Relaxed structures from a DFT study of the aqueous equilibrium [Fe(CN)(H2O)5]²⁺ + CN⁻ ⇌ [Fe(CN)2(H2O)4]⁺ + H2O; ligand, in any protonation state: cyanide

They can include metastable forms and fragments. Learned potentials proposed many of the starting structures.

A dissolved species (2 C, 1 Fe, 8 H, 2 N and 4 O atoms, charge +1, sextet), relaxed in B3LYP-D4 in a continuum of water:
17
pbc="F F F"
Fe -0.236 -0.326 0.077
C -1.34 1.308 -2.593
N -0.935 0.756 -1.67
C -1.953 0.314 1.139
N -2.902 0.653 1.729
O 0.708 -1.014 1.84
O 0.766 1.552 0.533
O -0.792 -1.984 -0.464
O 1.609 -0.582 -0.997
H -1.723 1.832 -3.465
H 0.718 -0.393 2.589
H 0.354 -1.85 2.189
H 1.551 1.495 1.105
H 0.207 2.244 0.923
H -0.346 -2.496 -1.158
H 2.364 -0.015 -0.765
H 1.951 -1.492 -1.015

A dissolved species (2 C, 1 Fe, 6 H, 2 N and 3 O atoms, charge +1, sextet), relaxed in B3LYP-D4 in a continuum of water:
14
pbc="F F F"
Fe 0.156 -0.114 0.436
C 2.378 -0.78 -1.951
N 1.597 -0.543 -1.141
C -1.416 1.412 -1.995
N -0.859 0.879 -1.143
O -0.161 -1.902 0.699
O 1.348 0.754 1.522
O -1.53 0.593 1.541
H -0.649 -2.176 1.493
H 1.792 0.268 2.236
H -2.39 0.198 1.316
H 3.117 -1.005 -2.717
H -1.439 0.5 2.505
H -1.944 1.915 -2.803

A dissolved species (2 C, 1 Fe, 8 H, 2 N and 4 O atoms, charge +1, sextet), relaxed in B3LYP-D4 in a continuum of water:
17
pbc="F F F"
Fe 0.403 0.198 0.146
C -1.434 -1.747 -1.938
N -0.845 -1.093 -1.198
C 1.664 0.492 -1.529
N 2.374 0.664 -2.439
O 1.315 1.174 1.412
O -0.886 1.765 -0.488
O 1.348 -1.621 0.653
O -1.155 -0.349 1.497
H -1.988 -2.365 -2.64
H 1.166 2.132 1.467
H -0.449 2.533 -0.896
H -1.457 2.124 0.213
H 2.291 -1.541 0.875
H 0.938 -2.098 1.396
H -1.221 0.211 2.289
H -2.065 -0.478 1.179

A dissolved species (2 C, 1 Fe, 8 H, 2 N and 4 O atoms, charge +1, sextet), relaxed in B3LYP-D4 in a continuum of water:
17
pbc="F F F"
Fe -0.142 -0.371 0.421
C -3.166 -0.532 -0.97
N -2.112 -0.459 -0.516
C 3.031 0.37 1.136
N 1.94 0.135 0.861
O -0.382 1.793 0.12
O 0.517 -0.13 -1.683
O -0.758 -0.196 2.168
O 0.147 -2.211 0.393
H 0.09 -0.729 -2.318
H -1.025 0.681 2.483
H 0.515 -2.594 -0.419
H -0.062 2.357 0.844
H 4.062 0.593 1.398
H 1.47 -0.242 -1.832
H -4.163 -0.599 -1.398
H 0.037 2.133 -0.688

A dissolved species (2 C, 1 Fe, 8 H, 2 N and 4 O atoms, charge +1, sextet), relaxed in B3LYP-D4 in a continuum of water:
17
pbc="F F F"
Fe -0.02 -0.402 0.072
C 0.783 1.143 2.89
N 0.502 0.625 1.903
C 2.665 -2.11 0.165
N 1.678 -1.473 0.128
O -1.178 -1.602 0.838
O -0.529 -0.942 -1.902
O 1.121 1.162 -0.915
O -1.524 1.132 -0.095
H 1.05 1.633 3.823
H -2.122 -1.394 0.931
H 0.145 -0.784 -2.585
H -0.832 -1.858 -2.021
H 0.626 1.809 -1.444
H 1.853 0.86 -1.479
H -2.187 1.122 0.616
H -2.03 1.079 -0.924

A dissolved species (2 C, 1 Fe, 6 H, 2 N and 3 O atoms, charge +1, sextet), relaxed in B3LYP-D4 in a continuum of water:
14
pbc="F F F"
Fe 0.277 -0.193 0.059
C 1.159 1.678 0.139
N 1.675 2.723 0.194
C -2.101 0.935 2.05
N -1.302 0.525 1.332
O 0.948 -1.434 1.186
O -1.286 -0.88 -1.083
O 1.41 -0.756 -1.609
H 1.409 -0.148 -2.37
H 1.581 -1.186 1.883
H -1.11 -1.204 -1.984
H -2.855 1.324 2.731
H -2.147 -0.426 -1.104
H 2.344 -0.957 -1.423

A dissolved species (2 C, 1 Fe, 8 H, 2 N and 4 O atoms, charge +1, sextet), relaxed in B3LYP-D4 in a continuum of water:
17
pbc="F F F"
Fe 0.211 -0.15 0.014
C 1.83 -0.739 -1.184
N 2.742 -1.081 -1.828
C 0.657 -1.488 1.566
N 0.919 -2.236 2.423
O -1.131 -1.476 -0.859
O -1.456 0.659 1.059
O -0.366 1.244 -1.458
O 1.262 1.409 0.915
H -1.854 -1.092 -1.385
H -1.521 -2.183 -0.316
H -1.253 1.121 1.89
H -2.179 0.039 1.259
H -1.279 1.579 -1.429
H -0.157 1.078 -2.393
H 1.503 2.146 0.325
H 2.072 1.17 1.401

A dissolved species (2 C, 1 Fe, 8 H, 2 N and 4 O atoms, charge +1, sextet), relaxed in B3LYP-D4 in a continuum of water:
17
pbc="F F F"
Fe -0.017 0.242 0.097
C -0.607 2.136 -0.588
N -0.949 3.194 -0.942
C -0.172 0.726 2.131
N -0.261 1.009 3.26
O 0.183 -0.406 -1.9
O 0.568 -1.757 0.517
O 2.009 0.69 0.043
O -1.955 -0.534 0.065
H 0.103 -1.361 -2.069
H -0.311 0.046 -2.606
H 1.411 -1.868 0.99
H -0.084 -2.304 0.988
H 2.53 0.309 -0.687
H 2.536 0.582 0.854
H -2.607 -0.125 0.661
H -2.376 -0.579 -0.813

A dissolved species (2 C, 1 Fe, 8 H, 2 N and 4 O atoms, charge +1, sextet), relaxed in B3LYP-D4 in a continuum of water:
17
pbc="F F F"
Fe -0.402 -0.033 -0.079
C -1.124 -2.025 -0.088
N -1.543 -3.115 -0.104
C 1.239 2.876 0.15
N 0.703 1.862 0.072
O -1.919 0.837 -0.636
O 1.514 -0.826 0.624
O -0.772 0.196 1.989
O 0.456 -0.225 -2.001
H 1.746 3.836 0.223
H -2.708 0.345 -0.917
H 2.329 -0.434 0.266
H 1.632 -1.787 0.546
H -1.709 0.15 2.246
H -0.298 -0.421 2.573
H 1.04 -0.992 -2.13
H -0.183 -0.243 -2.734

A dissolved species (2 C, 1 Fe, 8 H, 2 N and 4 O atoms, charge +1, sextet), relaxed in B3LYP-D4 in a continuum of water:
17
pbc="F F F"
Fe 0.175 -0.109 0.043
C -1.878 -0.636 0.392
N -2.993 -0.927 0.586
C -0.906 3.046 -0.227
N -0.531 1.963 -0.135
O 1.901 0.44 -0.268
O -0.225 -0.346 -2.033
O 0.774 -2.118 0.235
O 0.349 0.182 2.138
H -1.263 4.069 -0.314
H 2.185 1.332 -0.524
H -0.899 -0.993 -2.3
H 0.557 -0.521 -2.584
H 1.58 -2.362 -0.252
H 0.113 -2.801 0.028
H -0.194 -0.369 2.726
H 1.255 0.148 2.488

A dissolved species (2 C, 1 Fe, 8 H, 2 N and 4 O atoms, charge +1, sextet), relaxed in B3LYP-D4 in a continuum of water:
17
pbc="F F F"
Fe -0.213 0.11 -0.099
C -1.736 1.047 0.994
N -2.589 1.576 1.59
C -0.837 0.879 -1.951
N -1.206 1.324 -2.965
O 0.633 -0.771 1.641
O -1.296 -1.651 -0.308
O 1.369 -0.893 -1.065
O 1.116 1.671 0.287
H 2.155 -1.115 -0.536
H 0.961 -0.148 2.313
H -1.954 -1.881 0.372
H 0.739 2.567 0.346
H 1.885 1.733 -0.307
H 0.071 -1.411 2.111
H -0.788 -2.46 -0.495
H 1.689 -0.577 -1.927

A dissolved species (2 C, 1 Fe, 6 H, 2 N and 3 O atoms, charge +1, sextet), relaxed in B3LYP-D4 in a continuum of water:
14
pbc="F F F"
Fe 0.308 -0.069 -0.261
C 1.337 1.702 -0.57
N 1.916 2.7 -0.745
C 0.614 0.394 2.996
N 0.455 0.223 1.87
O -0.255 -0.107 -2.279
O -1.698 -0.127 0.119
O 1.336 -1.549 -0.334
H -2.057 -0.39 0.985
H -0.907 0.55 -2.58
H 1.021 -2.429 -0.065
H 0.767 0.556 4.061
H -0.545 -0.965 -2.636
H -2.293 -0.487 -0.562

A dissolved species (2 C, 1 Fe, 8 H, 2 N and 4 O atoms, charge +1, sextet), relaxed in B3LYP-D4 in a continuum of water:
17
pbc="F F F"
Fe -0.11 -0.071 -0.156
C 1.716 1.077 2.442
N 1.093 0.684 1.559
C -1.904 -1.195 -2.714
N -1.284 -0.804 -1.828
O 1.591 -1.112 -0.941
O -1.85 0.951 0.571
O -0.544 -1.563 0.901
O 0.403 1.473 -1.097
H 2.305 1.45 3.276
H -2.491 -1.565 -3.551
H 2.345 -0.559 -1.207
H 1.95 -1.826 -0.388
H -2.187 0.661 1.435
H -1.792 1.92 0.605
H -0.209 -1.678 1.802
H 0.968 2.157 -0.71

A dissolved species (2 C, 1 Fe, 8 H, 2 N and 4 O atoms, charge +1, doublet), relaxed in B3LYP-D4 in a continuum of water:
17
pbc="F F F"
Fe 0.049 0.134 0.073
C 0.245 1.985 -0.392
N 0.354 3.104 -0.701
C 0.705 0.64 1.803
N 1.101 0.925 2.861
O -1.784 0.417 0.64
O -0.206 -1.808 0.539
O 1.845 -0.261 -0.545
O -0.607 -0.425 -1.746
H -1.947 1.047 1.363
H -2.263 -0.403 0.861
H 0.23 -2.434 -0.065
H 0.056 -2.074 1.437
H 2.494 0.464 -0.561
H 1.883 -0.699 -1.415
H -1.458 -0.898 -1.748
H -0.696 0.285 -2.405

A dissolved species (2 C, 1 Fe, 8 H, 2 N and 4 O atoms, charge +1, doublet), relaxed in B3LYP-D4 in a continuum of water:
17
pbc="F F F"
Fe -0.007 0.162 -0.003
C -0.389 1.599 1.209
N -0.625 2.456 1.964
C 0.272 1.531 -1.317
N 0.447 2.343 -2.135
O -0.336 -1.299 1.343
O 1.869 0.181 0.485
O 0.419 -1.364 -1.246
O -1.88 0.008 -0.482
H -0.535 -1.017 2.251
H 0.383 -1.952 1.415
H 2.382 -0.578 0.153
H 2.387 0.983 0.294
H 0.7 -1.12 -2.145
H -0.298 -2.012 -1.356
H -2.344 -0.719 -0.026
H -2.444 0.798 -0.406

A dissolved species (2 C, 1 Fe, 8 H, 2 N and 4 O atoms, charge +1, doublet), relaxed in B3LYP-D4 in a continuum of water:
17
pbc="F F F"
Fe 0.016 0.113 -0.019
C -0.284 1.556 1.212
N -0.468 2.429 1.963
C 0.342 1.328 -1.472
N 0.547 2.067 -2.35
O -0.345 -1.241 1.433
O 1.9 -0.007 0.437
O 0.376 -1.428 -1.268
O -1.877 0.027 -0.439
H -0.893 -0.946 2.179
H 0.46 -1.621 1.827
H 2.521 0.023 -0.313
H 2.238 0.611 1.109
H -0.002 -1.37 -2.162
H 0.089 -2.288 -0.913
H -2.482 0.529 0.136
H -2.139 0.218 -1.358

A dissolved species (2 C, 1 Fe, 8 H, 2 N and 4 O atoms, charge +1, doublet), relaxed in B3LYP-D4 in a continuum of water:
17
pbc="F F F"
Fe 0.099 -0.126 -0.023
C 1.859 -0.289 0.714
N 2.926 -0.372 1.178
C 0.589 -1.584 -1.169
N 0.863 -2.468 -1.878
O 0.675 1.145 -1.362
O -0.656 -1.362 1.262
O -0.438 1.361 1.221
O -1.776 0.095 -0.77
H 0.495 2.082 -1.163
H 1.586 1.09 -1.7
H -0.105 -2.097 1.583
H -1.042 -0.928 2.046
H -1.176 1.904 0.891
H 0.253 1.98 1.51
H -1.801 0.241 -1.731
H -2.352 -0.673 -0.609

A dissolved species (2 C, 1 Fe, 8 H, 2 N and 4 O atoms, charge +1, doublet), relaxed in B3LYP-D4 in a continuum of water:
17
pbc="F F F"
Fe 0.121 -0.121 -0.127
C 1.842 -0.264 0.708
N 2.88 -0.332 1.235
C 0.614 -1.7 -1.099
N 0.894 -2.658 -1.701
O 0.84 1.036 -1.507
O -0.729 -1.219 1.228
O -0.379 1.562 0.866
O -1.653 0.014 -1.071
H 0.693 1.984 -1.335
H 1.775 0.933 -1.76
H -0.205 -1.924 1.647
H -1.172 -0.727 1.944
H 0.202 1.82 1.602
H -1.287 1.599 1.216
H -2.218 -0.774 -1.001
H -2.219 0.772 -0.846

A dissolved species with 12 outer waters (2 C, 1 Fe, 32 H, 2 N and 16 O atoms, charge +1, sextet), relaxed in B3LYP-D4 in a continuum of water:
53
pbc="F F F"
Fe -0.808 -0.087 -0.826
C -2.274 2.426 -2.475
N -1.759 1.56 -1.917
C -1.88 0.646 0.902
N -2.4 1.008 1.883
O 0.241 -1.372 0.442
O 0.765 1.277 -0.475
O -2.084 -1.373 -1.306
O 0.234 -0.449 -2.58
H -2.771 3.263 -3.013
H 0.712 -0.864 1.174
H -0.342 -2.027 0.928
H 1.666 0.85 -0.504
H 0.734 1.795 0.368
H -2.204 -1.596 -2.242
H 1.055 0.068 -2.81
H 0.414 -1.402 -2.819
O 1.319 -0.105 2.509
H 0.618 -0.403 3.137
H 1.153 0.859 2.373
O 2.488 0.909 -3.166
H 3.005 0.489 -3.871
H 2.976 0.714 -2.336
O -1.319 -2.943 1.911
H -1.097 -3.881 2.018
H -2.212 -2.913 1.469
O -3.586 -2.659 0.5
H -3.11 -2.15 -0.211
H -4.202 -2.026 0.899
O 0.865 2.547 1.92
H 0.085 2.9 2.422
H 1.584 3.184 2.046
O -3.528 4.663 -3.869
H -3.715 4.475 -4.803
H -4.388 4.915 -3.496
O 3.199 0.084 -0.626
H 3.6 0.166 0.274
H 3.015 -0.877 -0.728
O 2.35 -2.58 -0.833
H 1.571 -2.28 -0.308
H 2.79 -3.256 -0.295
O -0.937 -0.973 3.862
H -1.512 -0.273 3.505
H -1.103 -1.733 3.26
O 0.839 -3.004 -3.069
H 1.361 -3.124 -3.877
H 1.491 -3.027 -2.328
O 4.018 0.184 2.001
H 3.125 -0.043 2.346
H 4.587 -0.558 2.256
O -1.397 3.3 3.247
H -1.903 2.521 2.925
H -1.327 3.175 4.206

A dissolved species with 12 outer waters (2 C, 1 Fe, 32 H, 2 N and 16 O atoms, charge +1, sextet), relaxed in B3LYP-D4 in a continuum of water:
53
pbc="F F F"
Fe 0.21 0.979 -0.257
C 0.234 2.394 -1.871
N 0.219 3.124 -2.782
C 0.219 2.511 1.254
N 0.213 3.213 2.188
O 0.195 -0.527 -1.736
O 0.189 -0.447 1.205
O 2.263 0.941 -0.206
O -1.824 0.982 -0.234
H -0.176 -1.394 -1.404
H -0.252 -0.343 -2.609
H 0.986 -0.935 1.553
H -0.605 -1.023 1.36
H 2.659 0.234 -0.778
H 2.718 0.873 0.697
H -2.329 0.813 0.61
H -2.328 0.543 -0.987
O 2.257 -1.882 2.083
H 2.26 -2.497 1.298
H 2.049 -2.428 2.857
O -0.691 -2.839 -0.752
H -1.282 -2.629 0.005
H -1.192 -3.431 -1.334
O -2.005 -1.967 1.529
H -2.002 -2.544 2.308
H -2.582 -1.198 1.757
O -3.155 0.44 2.012
H -4.096 0.674 2.028
H -2.726 0.941 2.757
O -1.114 -0.161 -4.044
H -1.029 -0.893 -4.674
H -0.969 0.673 -4.566
O -1.871 1.857 3.928
H -1.405 1.298 4.57
H -1.162 2.336 3.455
O 3.466 0.621 2.085
H 3.132 -0.287 2.25
H 3.085 1.19 2.796
O 2.871 -1.157 -1.81
H 3.416 -1.121 -2.611
H 1.943 -1.009 -2.097
O 2.063 -3.311 -0.185
H 2.466 -2.666 -0.805
H 1.1 -3.239 -0.362
O 2.427 2.368 3.965
H 1.648 2.733 3.499
H 2.065 1.95 4.762
O -3.167 -0.093 -2.228
H -2.505 -0.169 -2.958
H -3.437 -1.004 -2.033
O -0.647 2.185 -5.328
H -1.455 2.635 -5.619
H -0.347 2.686 -4.537
